Relaxed structures from a DFT study of the reaction MoOI3* → MoOI2* + I* on Mo(110) precovered with 8.0 O per nm²

They can include metastable forms and reference structures, such as a clean host or a free molecule. Learned potentials proposed many of the starting structures, and made any amorphous part.

A slab (Mo64O9), relaxed in rev-vdW-DF2 with the first 32 atoms held:
73
Lattice="10.9074 0 0 -3.6358 10.2836 0 0 0 22.5" pbc="T T F"
Mo 0 0 6
Mo 2.727 0 6
Mo 5.454 0 6
Mo 8.181 0 6
Mo -0.909 2.571 6
Mo 1.818 2.571 6
Mo 4.545 2.571 6
Mo 7.272 2.571 6
Mo -1.818 5.142 6
Mo 0.909 5.142 6
Mo 3.636 5.142 6
Mo 6.363 5.142 6
Mo -2.727 7.713 6
Mo 0 7.713 6
Mo 2.727 7.713 6
Mo 5.454 7.713 6
Mo 0.909 1.285 8.226
Mo 3.636 1.285 8.226
Mo 6.363 1.285 8.226
Mo 9.089 1.285 8.226
Mo 0 3.856 8.226
Mo 2.727 3.856 8.226
Mo 5.454 3.856 8.226
Mo 8.181 3.856 8.226
Mo -0.909 6.427 8.226
Mo 1.818 6.427 8.226
Mo 4.545 6.427 8.226
Mo 7.272 6.427 8.226
Mo -1.818 8.998 8.226
Mo 0.909 8.998 8.226
Mo 3.636 8.998 8.226
Mo 6.363 8.998 8.226
Mo 5.439 0.024 10.446
Mo 8.188 0.002 10.446
Mo 10.889 0.021 10.424
Mo 9.988 2.578 10.44
Mo 2.703 0.019 10.48
Mo 1.804 2.569 10.491
Mo 4.52 2.582 10.47
Mo 7.243 2.59 10.463
Mo 0.901 5.142 10.482
Mo 3.635 5.137 10.474
Mo 6.323 5.167 10.48
Mo 9.046 5.155 10.463
Mo -0.016 7.729 10.504
Mo 2.726 7.723 10.453
Mo 5.453 7.726 10.476
Mo 8.145 7.744 10.485
Mo 6.388 1.257 12.601
Mo 9.07 1.331 12.57
Mo 8.199 3.873 12.602
Mo 3.512 9.014 12.575
Mo 0.822 1.381 12.679
Mo 5.451 3.836 12.743
Mo 2.693 3.887 12.73
Mo -0.084 4.008 12.663
Mo 1.75 6.428 12.679
Mo 4.393 6.424 12.719
Mo -1.009 6.497 12.672
Mo 0.896 8.967 12.704
Mo 6.264 9.083 12.69
Mo -2.026 9.181 12.699
Mo 3.641 1.276 12.755
Mo 7.215 6.447 12.767
O -2.305 7.466 13.848
O 5.716 7.554 13.837
O -0.476 9.904 13.85
O 5.144 2.123 13.877
O 2.193 2.211 13.869
O 1.306 4.83 13.886
O 4.114 4.812 13.912
O 6.939 4.759 13.87
O 0.417 7.359 13.855
